Relaxed structures from a DFT study of a vacancy of S in free-standing monolayer MoSSe (Janus 2H)

They can include metastable forms and reference structures, such as a clean host or a free molecule. Learned potentials proposed many of the starting structures, and made any amorphous part.

A slab (Mo36S35Se36, charge +2), relaxed in HSE06:
107
Lattice="19.289 0 0 -9.6445 16.7047 0 0 0 19" pbc="T T F"
Se 3.214 1.881 7.889
Se 6.429 1.865 7.907
Se 9.645 1.862 7.902
Se 12.861 1.865 7.907
Se 16.075 1.881 7.889
Se -1.629 4.627 7.889
Se 1.629 4.627 7.889
Se 4.825 4.642 7.92
Se 8.038 4.645 7.911
Se 11.252 4.645 7.911
Se 14.464 4.642 7.92
Se -3.221 7.419 7.907
Se 0 7.41 7.903
Se 3.222 7.419 7.907
Se 6.435 7.422 7.911
Se 9.645 7.424 7.912
Se 12.855 7.422 7.911
Se -4.827 10.205 7.902
Se -1.61 10.203 7.894
Se 1.61 10.203 7.894
Se 4.828 10.205 7.902
Se 8.042 10.206 7.911
Se 11.248 10.206 7.911
Se -6.438 12.989 7.908
Se -3.221 12.993 7.894
Se 0 12.992 7.888
Se 3.221 12.993 7.894
Se 6.438 12.989 7.907
Se 9.645 12.99 7.92
Se -8.059 15.764 7.89
Se -4.835 15.784 7.903
Se -1.611 15.781 7.894
Se 1.611 15.781 7.894
Se 4.835 15.784 7.903
Se 8.06 15.765 7.889
Se 0 1.856 7.952
Mo 3.185 0.018 9.576
Mo 6.425 0.003 9.582
Mo 9.645 0.001 9.579
Mo 12.865 0.003 9.582
Mo 16.105 0.018 9.575
Mo 1.624 2.793 9.576
Mo 4.825 2.781 9.605
Mo 8.039 2.787 9.591
Mo 11.25 2.787 9.591
Mo 14.465 2.781 9.605
Mo 17.665 2.793 9.576
Mo 0 5.533 9.575
Mo -3.212 5.572 9.605
Mo 3.213 5.572 9.605
Mo 6.43 5.568 9.601
Mo 9.645 5.568 9.597
Mo 12.859 5.568 9.601
Mo -1.607 8.346 9.582
Mo 1.607 8.346 9.582
Mo 4.826 8.353 9.591
Mo 8.037 8.352 9.597
Mo 11.252 8.352 9.597
Mo 14.464 8.353 9.591
Mo -3.215 11.136 9.579
Mo 0 11.135 9.573
Mo 3.215 11.136 9.579
Mo 6.431 11.134 9.591
Mo 9.645 11.136 9.601
Mo 12.858 11.134 9.591
Mo -8.033 13.92 9.606
Mo -4.827 13.924 9.583
Mo -1.609 13.921 9.573
Mo 1.609 13.921 9.573
Mo 4.827 13.924 9.582
Mo 8.033 13.92 9.605
Mo 9.645 16.686 9.577
S 6.438 1.848 11.103
S 9.645 1.85 11.103
S 12.852 1.848 11.103
S 3.177 1.858 11.082
S 16.113 1.857 11.082
S -1.589 4.606 11.082
S 1.59 4.606 11.082
S 4.827 4.643 11.109
S 8.041 4.638 11.112
S 11.249 4.638 11.112
S 14.463 4.643 11.109
S -3.212 7.435 11.103
S 0 7.409 11.091
S 3.212 7.435 11.103
S 6.43 7.429 11.112
S 9.645 7.424 11.111
S 12.86 7.429 11.112
S -4.817 10.211 11.103
S -1.604 10.21 11.093
S 1.604 10.21 11.092
S 4.817 10.212 11.102
S 8.033 10.206 11.112
S 11.256 10.206 11.112
S -6.418 12.989 11.104
S -3.211 12.995 11.093
S 0 12.992 11.088
S 3.212 12.995 11.092
S 6.419 12.989 11.103
S 9.644 12.988 11.11
S -8.058 15.81 11.082
S -4.835 15.784 11.092
S -1.607 15.773 11.093
S 1.608 15.773 11.092
S 4.835 15.784 11.091
S 8.058 15.809 11.082

A slab (Mo36S35Se36, charge -1, net moment 1 μB), relaxed in r2SCAN+rVV10:
107
Lattice="19.4219 0 0 -9.7109 16.8198 0 0 0 19" pbc="T T F"
Se 0 1.885 7.828
Se 3.265 1.87 7.852
Se 6.485 1.868 7.929
Se 9.711 1.869 7.945
Se 12.936 1.868 7.929
Se 16.156 1.87 7.852
Se -1.625 4.68 7.871
Se 1.625 4.681 7.871
Se 4.863 4.677 7.928
Se 14.559 4.677 7.927
Se -3.241 7.478 7.936
Se 0 7.476 7.926
Se 3.241 7.479 7.936
Se -1.62 10.278 7.946
Se 1.62 10.278 7.945
Se -6.48 13.084 7.943
Se -3.237 13.077 7.944
Se 0 13.077 7.945
Se 3.236 13.077 7.943
Se 6.48 13.084 7.942
Se 9.711 13.086 7.945
Se -8.108 15.889 7.887
Se -4.848 15.877 7.92
Se -1.615 15.88 7.938
Se 1.614 15.88 7.937
Se 4.848 15.877 7.919
Se 8.108 15.889 7.886
Se 8.095 4.675 7.951
Se 11.326 4.675 7.951
Se 6.477 7.48 7.956
Se 9.711 7.481 7.963
Se 12.945 7.48 7.956
Se -4.86 10.28 7.956
Se 4.859 10.281 7.955
Se 8.094 10.283 7.962
Se 11.328 10.283 7.962
Mo 0 0.074 9.537
Mo 1.634 2.757 9.497
Mo 17.788 2.756 9.497
Mo 3.222 0.017 9.576
Mo 6.472 0 9.618
Mo 12.95 0 9.617
Mo 16.2 0.017 9.575
Mo 4.846 2.793 9.599
Mo 8.09 2.8 9.633
Mo 11.332 2.8 9.633
Mo 14.575 2.793 9.599
Mo -3.229 5.592 9.602
Mo 0 5.578 9.583
Mo 3.229 5.592 9.602
Mo 6.471 5.603 9.635
Mo 9.711 5.606 9.646
Mo 12.951 5.602 9.635
Mo -4.851 8.407 9.641
Mo -1.617 8.401 9.626
Mo 1.616 8.402 9.625
Mo 4.851 8.407 9.64
Mo -6.475 11.224 9.645
Mo -3.236 11.213 9.639
Mo 0 11.209 9.636
Mo 3.236 11.213 9.639
Mo 6.475 11.224 9.644
Mo 9.711 11.226 9.647
Mo -8.1 14.043 9.618
Mo -4.858 14.021 9.625
Mo -1.619 14.015 9.632
Mo 1.619 14.015 9.632
Mo 4.858 14.021 9.624
Mo 8.1 14.043 9.618
Mo 0 16.817 9.631
Mo 8.091 8.414 9.651
Mo 11.331 8.414 9.651
S 3.17 1.859 11.1
S 6.453 1.865 11.142
S 12.969 1.865 11.141
S 16.252 1.859 11.1
S -1.585 4.576 11.076
S 1.585 4.577 11.076
S 4.834 4.654 11.134
S 14.588 4.653 11.133
S -3.223 7.449 11.147
S 0 7.436 11.129
S 3.223 7.45 11.147
S -4.881 15.904 11.124
S -1.626 15.887 11.15
S 1.626 15.887 11.149
S 4.881 15.904 11.123
S -8.132 15.983 11.099
S 8.131 15.983 11.099
S 9.711 1.864 11.155
S 8.085 4.665 11.161
S 11.336 4.665 11.161
S 6.466 7.469 11.165
S 9.711 7.475 11.172
S 12.956 7.469 11.165
S -4.853 10.28 11.164
S -1.616 10.268 11.156
S 1.616 10.268 11.156
S 4.853 10.281 11.163
S 8.091 10.291 11.17
S 11.331 10.291 11.171
S -6.484 13.112 11.153
S -3.242 13.088 11.154
S 0 13.082 11.155
S 3.242 13.088 11.154
S 6.484 13.112 11.153
S 9.711 13.117 11.152

A slab (Mo36S35Se36, charge -1, net moment 3 μB), relaxed in r2SCAN+rVV10:
107
Lattice="19.4219 0 0 -9.7109 16.8198 0 0 0 19" pbc="T T F"
Se 3.273 1.86 7.85
Se 0 1.868 7.925
Se 6.488 1.866 7.917
Se 9.711 1.867 7.933
Se 12.934 1.866 7.918
Se 16.148 1.86 7.851
Se -1.631 4.708 7.851
Se 1.628 4.708 7.851
Se 4.86 4.675 7.915
Se 8.094 4.672 7.934
Se 11.327 4.672 7.935
Se 14.56 4.675 7.917
Se -3.242 7.488 7.919
Se 0 7.486 7.915
Se 3.241 7.488 7.918
Se 6.475 7.477 7.934
Se 9.711 7.475 7.941
Se 12.946 7.477 7.935
Se -4.854 10.279 7.934
Se -1.618 10.284 7.928
Se 1.618 10.285 7.928
Se 4.854 10.279 7.933
Se 8.091 10.275 7.934
Se 11.33 10.275 7.934
Se -6.465 13.07 7.917
Se -3.231 13.079 7.928
Se 0 13.082 7.933
Se 3.231 13.079 7.928
Se 6.465 13.07 7.917
Se 9.711 13.075 7.915
Se -8.067 15.857 7.85
Se -4.847 15.879 7.914
Se -1.614 15.881 7.928
Se 1.613 15.881 7.928
Se 4.846 15.879 7.915
Se 8.066 15.857 7.85
Mo 1.675 2.835 9.503
Mo 17.747 2.835 9.504
Mo 9.71 16.754 9.503
Mo 3.225 0.007 9.576
Mo 6.476 -0.001 9.609
Mo 16.195 0.005 9.577
Mo 4.854 2.791 9.59
Mo 8.091 2.801 9.62
Mo 11.33 2.801 9.621
Mo 14.567 2.791 9.591
Mo -3.227 5.611 9.591
Mo -0.001 5.593 9.578
Mo 3.225 5.61 9.59
Mo 6.471 5.605 9.617
Mo 9.71 5.604 9.628
Mo 12.949 5.605 9.619
Mo -4.854 8.41 9.621
Mo -1.619 8.412 9.61
Mo 1.619 8.413 9.61
Mo 4.853 8.41 9.621
Mo 8.091 8.41 9.628
Mo 11.33 8.41 9.628
Mo -6.473 11.214 9.621
Mo -3.234 11.214 9.622
Mo 0 11.213 9.622
Mo 3.234 11.214 9.622
Mo 6.472 11.214 9.621
Mo 9.71 11.215 9.618
Mo -8.083 14.023 9.59
Mo -4.853 14.014 9.609
Mo -1.619 14.016 9.621
Mo 1.618 14.016 9.621
Mo 4.853 14.014 9.61
Mo 8.083 14.023 9.59
Mo -0.001 16.816 9.621
Mo 3.234 16.818 9.61
S 3.19 1.872 11.09
S 6.46 1.865 11.131
S 9.71 1.866 11.144
S 12.961 1.865 11.132
S 16.233 1.871 11.09
S -1.598 4.629 11.091
S 1.597 4.629 11.09
S 4.835 4.66 11.114
S 8.085 4.668 11.145
S 11.335 4.668 11.146
S 14.585 4.66 11.116
S -3.228 7.465 11.132
S 0 7.456 11.117
S 3.228 7.465 11.131
S 6.467 7.471 11.145
S 12.953 7.471 11.146
S -4.853 10.28 11.144
S -1.617 10.274 11.143
S 1.617 10.274 11.143
S 4.853 10.28 11.144
S 8.092 10.285 11.145
S 11.329 10.286 11.145
S -6.478 13.094 11.131
S -3.24 13.085 11.142
S 0 13.082 11.145
S 3.24 13.085 11.142
S 6.478 13.094 11.131
S 9.711 13.104 11.115
S -8.12 15.925 11.089
S -4.873 15.895 11.115
S -1.624 15.886 11.142
S 1.622 15.885 11.142
S 4.872 15.894 11.116
S 8.118 15.923 11.09
S 9.71 7.475 11.15

A slab (Mo36S35Se36, charge -1, net moment 1 μB), relaxed in HSE06:
107
Lattice="19.289 0 0 -9.6445 16.7047 0 0 0 19" pbc="T T F"
Se 0 1.871 7.842
Se 3.245 1.855 7.855
Se 6.442 1.855 7.932
Se 9.644 1.856 7.948
Se 12.847 1.855 7.932
Se 16.044 1.854 7.854
Se 4.83 4.644 7.931
Se 14.459 4.645 7.931
Se -1.614 4.656 7.872
Se 1.614 4.656 7.873
Se -3.22 7.43 7.938
Se 0 7.427 7.93
Se 3.22 7.43 7.938
Se -1.609 10.209 7.947
Se 1.608 10.209 7.947
Se -6.434 12.992 7.943
Se -3.214 12.988 7.946
Se 0 12.989 7.947
Se 3.214 12.988 7.945
Se 6.434 12.992 7.943
Se 9.645 12.992 7.945
Se -8.049 15.775 7.886
Se -4.814 15.768 7.924
Se -1.604 15.772 7.941
Se 1.603 15.772 7.94
Se 4.814 15.768 7.923
Se 8.049 15.775 7.886
Se 8.04 4.642 7.953
Se 11.248 4.642 7.952
Se 6.433 7.428 7.957
Se 9.644 7.428 7.964
Se 12.856 7.428 7.957
Se -4.826 10.21 7.956
Se 4.826 10.21 7.956
Se 8.039 10.211 7.961
Se 11.25 10.211 7.962
Mo 0 0.053 9.525
Mo 1.631 2.748 9.493
Mo 17.658 2.748 9.492
Mo 3.199 0.013 9.572
Mo 6.428 0 9.613
Mo 12.861 0 9.612
Mo 16.09 0.013 9.571
Mo 4.814 2.773 9.595
Mo 8.035 2.781 9.628
Mo 11.254 2.781 9.628
Mo 14.475 2.773 9.594
Mo 0 5.544 9.581
Mo -3.208 5.558 9.596
Mo 3.209 5.558 9.596
Mo 6.427 5.564 9.629
Mo 9.644 5.567 9.639
Mo 12.861 5.564 9.628
Mo -1.607 8.347 9.62
Mo 1.607 8.347 9.62
Mo -4.819 8.35 9.633
Mo 4.819 8.35 9.634
Mo 8.036 8.355 9.644
Mo 11.253 8.355 9.644
Mo -6.432 11.145 9.637
Mo -3.214 11.137 9.632
Mo 0 11.134 9.63
Mo 3.214 11.137 9.632
Mo 6.432 11.145 9.637
Mo 9.645 11.146 9.639
Mo -8.043 13.942 9.61
Mo -4.825 13.924 9.619
Mo -1.608 13.92 9.627
Mo 1.608 13.92 9.626
Mo 4.825 13.923 9.618
Mo 8.043 13.942 9.609
Mo 0 16.702 9.625
S 3.152 1.846 11.089
S 16.137 1.846 11.089
S 6.409 1.853 11.129
S 9.645 1.851 11.143
S 12.88 1.852 11.129
S -1.579 4.554 11.067
S 1.579 4.554 11.067
S 4.801 4.623 11.12
S 8.03 4.633 11.148
S 11.259 4.633 11.148
S 14.488 4.623 11.12
S -3.203 7.401 11.133
S 0 7.39 11.118
S 3.203 7.401 11.133
S -4.82 10.21 11.149
S -1.605 10.199 11.143
S 1.606 10.199 11.143
S 4.82 10.21 11.149
S -6.44 13.019 11.139
S -3.22 12.998 11.141
S 0 12.992 11.143
S 3.22 12.998 11.141
S 6.44 13.019 11.138
S 9.644 13.023 11.136
S -4.847 15.793 11.112
S -1.614 15.778 11.137
S 1.615 15.778 11.137
S 4.847 15.793 11.111
S -8.075 15.864 11.087
S 8.075 15.864 11.086
S 6.422 7.418 11.151
S 9.644 7.423 11.158
S 12.867 7.418 11.151
S 8.036 10.219 11.156
S 11.253 10.218 11.156

A slab (Mo36S35Se36, charge -2, net moment 2 μB), relaxed in r2SCAN+rVV10:
107
Lattice="19.4219 0 0 -9.7109 16.8198 0 0 0 19" pbc="T T F"
Se 0 1.869 7.825
Se 3.259 1.864 7.861
Se 6.481 1.868 7.937
Se 12.941 1.868 7.937
Se 16.164 1.863 7.861
Se -1.625 4.694 7.862
Se 1.623 4.693 7.863
Se 4.857 4.674 7.933
Se 14.563 4.673 7.933
Se -3.24 7.482 7.937
Se 0 7.49 7.922
Se 3.239 7.481 7.937
Se -1.619 10.285 7.945
Se 1.619 10.285 7.945
Se -6.47 13.076 7.937
Se -3.232 13.078 7.945
Se 0 13.082 7.949
Se 3.232 13.078 7.945
Se 6.47 13.076 7.937
Se 9.711 13.079 7.934
Se -8.077 15.87 7.862
Se -4.843 15.878 7.921
Se -1.613 15.882 7.945
Se 1.613 15.882 7.945
Se 4.843 15.877 7.921
Se 8.077 15.869 7.861
Se 9.711 1.868 7.956
Se 8.093 4.672 7.96
Se 11.328 4.672 7.96
Se 6.474 7.476 7.96
Se 9.711 7.475 7.968
Se 12.947 7.476 7.96
Se -4.856 10.279 7.956
Se 4.855 10.278 7.956
Se 8.092 10.278 7.96
Se 11.33 10.278 7.96
Mo -0.002 0.009 9.493
Mo -1.61 2.799 9.493
Mo 1.613 2.796 9.493
Mo 3.229 0.007 9.576
Mo 16.194 0.004 9.576
Mo 4.841 2.793 9.603
Mo 8.087 2.798 9.642
Mo 11.334 2.798 9.642
Mo 14.582 2.793 9.603
Mo -3.222 5.599 9.603
Mo -0.002 5.596 9.578
Mo 3.22 5.598 9.603
Mo 6.466 5.602 9.64
Mo 12.955 5.602 9.64
Mo -4.849 8.408 9.642
Mo -1.615 8.411 9.624
Mo 1.615 8.411 9.625
Mo 4.849 8.408 9.643
Mo -6.473 11.22 9.643
Mo -3.233 11.215 9.64
Mo 0 11.214 9.637
Mo 3.233 11.215 9.64
Mo 6.472 11.219 9.643
Mo 9.711 11.222 9.64
Mo -8.091 14.035 9.603
Mo -4.852 14.019 9.624
Mo -1.618 14.016 9.637
Mo 1.618 14.016 9.637
Mo 4.853 14.019 9.624
Mo 8.091 14.034 9.603
Mo -3.238 16.816 9.624
Mo 0 16.815 9.64
Mo 3.237 16.815 9.624
Mo 9.71 5.603 9.653
Mo 8.09 8.411 9.654
Mo 11.332 8.411 9.653
S 3.148 1.865 11.089
S 6.446 1.862 11.148
S 12.976 1.862 11.147
S 16.276 1.865 11.087
S -1.572 4.596 11.089
S 1.57 4.594 11.087
S 4.824 4.654 11.134
S 14.597 4.653 11.134
S -0.001 7.448 11.127
S -3.218 7.454 11.148
S 3.217 7.454 11.147
S -6.483 13.11 11.147
S 6.483 13.109 11.147
S 9.711 13.118 11.135
S -4.879 15.899 11.126
S 4.879 15.899 11.126
S -8.135 15.967 11.086
S 8.134 15.964 11.088
S 9.711 1.863 11.164
S 8.081 4.665 11.167
S 11.34 4.665 11.167
S 6.462 7.469 11.168
S 9.711 7.475 11.175
S 12.959 7.469 11.168
S -4.851 10.281 11.164
S -1.615 10.272 11.158
S 1.615 10.273 11.158
S 4.851 10.281 11.164
S 8.092 10.291 11.168
S 11.33 10.291 11.168
S -3.24 13.088 11.158
S 0 13.082 11.161
S 3.241 13.088 11.157
S -1.626 15.885 11.158
S 1.625 15.885 11.158

A slab (Mo36S35Se36, charge -2), relaxed in r2SCAN+rVV10:
107
Lattice="19.4219 0 0 -9.7109 16.8198 0 0 0 19" pbc="T T F"
Se 0.014 1.881 7.807
Se 3.286 1.868 7.847
Se 6.494 1.871 7.935
Se 12.943 1.867 7.949
Se 16.16 1.866 7.87
Se -1.612 4.634 7.915
Se 1.641 4.709 7.853
Se 4.879 4.685 7.921
Se -0.005 7.474 7.931
Se 3.249 7.489 7.937
Se -8.124 15.912 7.917
Se -4.855 15.879 7.928
Se 1.603 15.877 7.949
Se 4.824 15.866 7.915
Se 8.083 15.872 7.878
Se 9.716 1.869 7.962
Se 8.109 4.677 7.965
Se 11.34 4.674 7.976
Se 14.575 4.669 7.96
Se -3.234 7.459 7.965
Se 6.486 7.487 7.966
Se 9.722 7.483 7.985
Se 12.955 7.475 7.988
Se -4.86 10.277 7.984
Se -1.627 10.273 7.967
Se 1.613 10.278 7.955
Se 4.859 10.283 7.964
Se 8.1 10.289 7.978
Se 11.332 10.287 7.989
Se -6.486 13.095 7.966
Se -3.245 13.076 7.966
Se -0.011 13.074 7.958
Se 3.224 13.071 7.95
Se 6.473 13.081 7.952
Se 9.712 13.094 7.964
Se -1.62 15.879 7.953
Mo 1.648 2.807 9.444
Mo 19.301 0.099 9.546
Mo 17.809 2.648 9.537
Mo 3.239 0.042 9.584
Mo 6.468 -0.001 9.629
Mo 4.856 2.804 9.595
Mo 8.094 2.8 9.646
Mo 14.583 2.782 9.625
Mo -3.216 5.574 9.634
Mo 0.034 5.583 9.588
Mo 3.24 5.603 9.596
Mo 6.479 5.609 9.64
Mo -1.61 8.396 9.647
Mo 1.615 8.402 9.631
Mo 4.854 8.412 9.648
Mo -0.003 11.208 9.65
Mo 3.231 11.211 9.647
Mo -4.861 14.03 9.646
Mo -1.623 14.015 9.649
Mo 1.61 14.011 9.642
Mo 4.843 14.016 9.63
Mo 8.085 14.044 9.629
Mo -8.109 14.054 9.635
Mo -0.004 16.814 9.645
Mo 3.23 16.809 9.629
Mo 6.458 16.814 9.574
Mo 11.336 2.795 9.655
Mo 9.719 5.606 9.666
Mo 12.962 5.595 9.665
Mo -4.842 8.402 9.67
Mo 8.096 8.418 9.667
Mo 11.337 8.415 9.678
Mo -6.474 11.231 9.67
Mo -3.237 11.212 9.663
Mo 6.471 11.224 9.657
Mo 9.709 11.234 9.667
S 16.251 1.811 11.138
S 3.154 1.897 11.085
S 6.449 1.866 11.149
S -1.546 4.527 11.075
S 1.605 4.576 11.079
S 4.839 4.661 11.13
S 0.01 7.43 11.142
S -4.887 15.916 11.14
S 4.862 15.89 11.135
S -8.175 16.025 11.078
S 8.078 15.979 11.137
S 9.709 1.86 11.172
S 12.97 1.851 11.16
S 14.602 4.64 11.165
S 8.087 4.666 11.173
S 11.341 4.659 11.185
S -3.207 7.438 11.174
S 3.223 7.452 11.151
S 6.466 7.472 11.174
S 9.712 7.476 11.192
S 12.963 7.466 11.192
S -4.851 10.281 11.19
S -1.614 10.265 11.176
S 1.615 10.263 11.166
S 4.848 10.281 11.173
S 8.088 10.296 11.186
S 11.33 10.297 11.193
S -6.49 13.128 11.175
S -3.245 13.092 11.175
S -0.004 13.079 11.17
S 3.233 13.083 11.163
S 6.471 13.112 11.162
S 9.703 13.132 11.168
S -1.632 15.888 11.164
S 1.618 15.881 11.162

A slab (Mo36S35Se36, charge +2), relaxed in rev-vdW-DF2:
107
Lattice="19.416 0 0 -9.708 16.8147 0 0 0 19" pbc="T T F"
Se 0 1.868 7.848
Se 3.236 1.888 7.854
Se 6.473 1.875 7.9
Se 9.708 1.874 7.904
Se 12.944 1.875 7.9
Se 16.18 1.888 7.853
Se -1.635 4.661 7.853
Se 1.635 4.661 7.854
Se 4.859 4.673 7.906
Se 8.092 4.675 7.913
Se 11.325 4.675 7.913
Se 14.558 4.673 7.905
Se -3.242 7.47 7.9
Se 0 7.468 7.884
Se 3.242 7.47 7.9
Se 6.477 7.472 7.913
Se 9.708 7.473 7.92
Se 12.94 7.472 7.913
Se -4.859 10.273 7.904
Se -1.621 10.272 7.891
Se 1.621 10.272 7.891
Se 4.859 10.273 7.904
Se 8.094 10.272 7.913
Se 11.323 10.272 7.913
Se -6.478 13.074 7.9
Se -3.24 13.077 7.891
Se 0 13.078 7.886
Se 3.24 13.077 7.891
Se 6.478 13.074 7.9
Se 9.708 13.073 7.906
Se -8.107 15.871 7.854
Se -4.858 15.883 7.884
Se -1.619 15.884 7.891
Se 1.619 15.884 7.891
Se 4.858 15.883 7.884
Se 8.107 15.871 7.854
Mo 0 0.021 9.54
Mo -1.6 2.792 9.539
Mo 1.6 2.792 9.539
Mo 3.204 0.019 9.567
Mo 6.463 0.001 9.598
Mo 9.708 0 9.602
Mo 12.953 0.001 9.598
Mo 16.212 0.018 9.566
Mo 4.844 2.796 9.608
Mo 8.089 2.803 9.616
Mo 11.328 2.803 9.616
Mo 14.572 2.796 9.608
Mo -3.225 5.599 9.608
Mo 0 5.568 9.566
Mo 3.226 5.599 9.608
Mo 6.468 5.602 9.623
Mo 9.708 5.603 9.627
Mo 12.949 5.602 9.623
Mo -4.854 8.405 9.616
Mo -1.614 8.399 9.598
Mo 1.615 8.399 9.598
Mo 4.854 8.405 9.616
Mo 8.088 8.408 9.627
Mo 11.328 8.408 9.627
Mo -6.473 11.211 9.616
Mo -3.236 11.21 9.603
Mo 0 11.208 9.594
Mo 3.236 11.21 9.602
Mo 6.474 11.211 9.616
Mo 9.708 11.215 9.623
Mo -8.09 14.024 9.609
Mo -4.859 14.019 9.599
Mo -1.619 14.013 9.594
Mo 1.619 14.013 9.594
Mo 4.859 14.019 9.598
Mo 8.09 14.024 9.608
S 3.161 1.868 11.09
S 6.461 1.86 11.132
S 9.708 1.861 11.141
S 12.956 1.86 11.132
S 16.255 1.868 11.09
S -1.58 4.606 11.09
S 1.581 4.606 11.09
S 4.842 4.664 11.133
S 14.574 4.664 11.133
S 0 7.443 11.117
S -3.223 7.467 11.132
S 3.223 7.467 11.132
S -4.847 10.279 11.141
S -1.613 10.273 11.128
S 1.613 10.273 11.128
S 4.847 10.28 11.141
S -6.47 13.092 11.132
S -3.236 13.084 11.128
S 0 13.078 11.126
S 3.236 13.084 11.128
S 6.47 13.092 11.132
S 9.708 13.092 11.133
S -8.127 15.946 11.09
S -4.88 15.896 11.118
S -1.623 15.878 11.128
S 1.623 15.877 11.128
S 4.88 15.896 11.117
S 8.127 15.945 11.09
S 8.087 4.665 11.151
S 11.329 4.665 11.151
S 6.466 7.473 11.151
S 9.708 7.473 11.152
S 12.95 7.473 11.151
S 8.087 10.281 11.151
S 11.329 10.281 11.151

A slab (Mo36S35Se36, charge +1, net moment 1 μB), relaxed in rev-vdW-DF2:
107
Lattice="19.416 0 0 -9.708 16.8147 0 0 0 19" pbc="T T F"
Se 0 1.869 7.85
Se 3.233 1.888 7.855
Se 6.471 1.875 7.897
Se 9.708 1.873 7.902
Se 12.945 1.875 7.896
Se 16.183 1.889 7.855
Se -1.634 4.66 7.855
Se 1.633 4.659 7.856
Se 4.857 4.673 7.901
Se 8.091 4.674 7.907
Se 11.325 4.674 7.907
Se 14.559 4.673 7.901
Se -3.241 7.47 7.897
Se 0 7.468 7.887
Se 3.241 7.469 7.897
Se 6.475 7.472 7.907
Se 9.708 7.473 7.911
Se 12.941 7.472 7.907
Se -4.858 10.273 7.901
Se -1.62 10.273 7.893
Se 1.62 10.273 7.893
Se 4.858 10.273 7.901
Se 8.092 10.273 7.907
Se 11.324 10.273 7.907
Se -6.478 13.075 7.896
Se -3.24 13.078 7.893
Se 0 13.078 7.891
Se 3.24 13.078 7.893
Se 6.478 13.075 7.895
Se 9.708 13.074 7.9
Se -8.108 15.873 7.854
Se -4.859 15.883 7.886
Se -1.619 15.884 7.893
Se 1.62 15.884 7.893
Se 4.86 15.884 7.885
Se 8.109 15.873 7.854
Mo 0 0.023 9.539
Mo -1.598 2.792 9.541
Mo 1.599 2.791 9.541
Mo 3.202 0.02 9.566
Mo 6.463 0.004 9.598
Mo 9.708 0.001 9.603
Mo 12.954 0.004 9.597
Mo 16.215 0.019 9.566
Mo 4.843 2.799 9.603
Mo 8.087 2.803 9.611
Mo 11.329 2.804 9.61
Mo 14.574 2.799 9.602
Mo -3.227 5.598 9.603
Mo 0 5.566 9.567
Mo 3.227 5.597 9.603
Mo 6.469 5.603 9.616
Mo 9.708 5.604 9.618
Mo 12.947 5.603 9.615
Mo -4.853 8.405 9.611
Mo -1.617 8.398 9.598
Mo 1.617 8.398 9.598
Mo 4.853 8.404 9.611
Mo 8.089 8.408 9.618
Mo 11.327 8.408 9.618
Mo -6.474 11.212 9.61
Mo -3.237 11.209 9.603
Mo 0 11.207 9.598
Mo 3.237 11.209 9.603
Mo 6.474 11.212 9.61
Mo 9.708 11.214 9.615
Mo -8.092 14.024 9.601
Mo -4.862 14.019 9.598
Mo -1.62 14.014 9.598
Mo 1.621 14.014 9.598
Mo 4.863 14.018 9.597
Mo 8.093 14.024 9.601
S 3.165 1.87 11.097
S 6.46 1.864 11.135
S 9.708 1.865 11.141
S 12.957 1.864 11.134
S 16.251 1.869 11.096
S -1.584 4.609 11.096
S 1.584 4.608 11.097
S 4.844 4.665 11.135
S 8.088 4.667 11.148
S 11.329 4.667 11.148
S 14.572 4.665 11.135
S 0 7.44 11.118
S -3.227 7.465 11.135
S 3.227 7.465 11.135
S 6.468 7.473 11.148
S 9.708 7.473 11.15
S 12.948 7.473 11.148
S -4.851 10.277 11.141
S -1.615 10.27 11.132
S 1.616 10.27 11.132
S 4.851 10.278 11.141
S 8.088 10.28 11.148
S 11.328 10.28 11.147
S -6.475 13.091 11.134
S -3.24 13.083 11.131
S 0 13.078 11.13
S 3.241 13.084 11.131
S 6.475 13.091 11.134
S 9.708 13.09 11.134
S -8.127 15.942 11.095
S -4.883 15.898 11.117
S -1.624 15.881 11.132
S 1.625 15.881 11.131
S 4.885 15.898 11.117
S 8.128 15.941 11.095
